Computed properties of Al2SeTe2 (P-6m2)

Al2SeTe2 was built from Y2SeTe2 (P-6m2; itself a randomly generated crystal) by replacing Y by La, then replacing La by Al.

How was it computed?
Structure relaxed by PBE in our DFT code. Also run on that structure: r2SCAN (GPAW). Relaxed separately: the machine-learned potential PET-OMat-S and PBE+D3 (GPAW).

Computing times, on virtual CPUs of a shared Intel Xeon (Granite Rapids) server
Method | k-points | One run
PBE (our DFT code) | 10×10×4 | 48 s on 1 CPU
PBE+D3 (GPAW) | 10×10×4 | not given
r2SCAN (GPAW) | 10×10×4 | not given
HSEsol (our DFT code) | 5×5×2 | 2.5 min on 1 CPU
PET-OMat-S | n/a | under 1 s on 1 CPU
One run is the wall time to compute the 5-atom cell from scratch, at fixed geometry with those k-points, plus any analysis of its bands, orbitals and charges, which differs between methods.

A machine-learned potential finds that this structure, once disturbed, distorts and gains at least 224 meV per atom. The density of states is a broadened average over interpolated bands, and can be 20% or more from the value at the Fermi level itself.

What does the calculation predict?
Method | Formation energy (eV/atom) | Volume per atom (Å³) | Density of states at E_F (states/eV per atom) | Highest phonon at Γ (cm⁻¹)
PBE | −0.278 | 27.46 | 0.15 | n/a
PET-OMat-S | −0.285 | 27.58 | n/a | 343
r2SCAN | n/a | n/a | 0.08 | n/a
PBE+D3 | −0.280 | 26.83 | 0.14 | n/a

It has no band gap in PBE.

What is known of its stability?
At 0 K, local-orbital LDA in the program CP2K finds it unstable against strain.

Where are the atoms?
The crystal is hexagonal (P-6m2). Its primitive cell in POSCAR format:
Al2SeTe2
1.0
4.1963 0 0
-2.0981 3.6341 0
0 0 9.0051
Se Al Te
1 2 2
Direct
0 0 0.5
0.3333 0.6667 0
0.6667 0.3333 0.5
0.6667 0.3333 0.1847
0.6667 0.3333 0.8153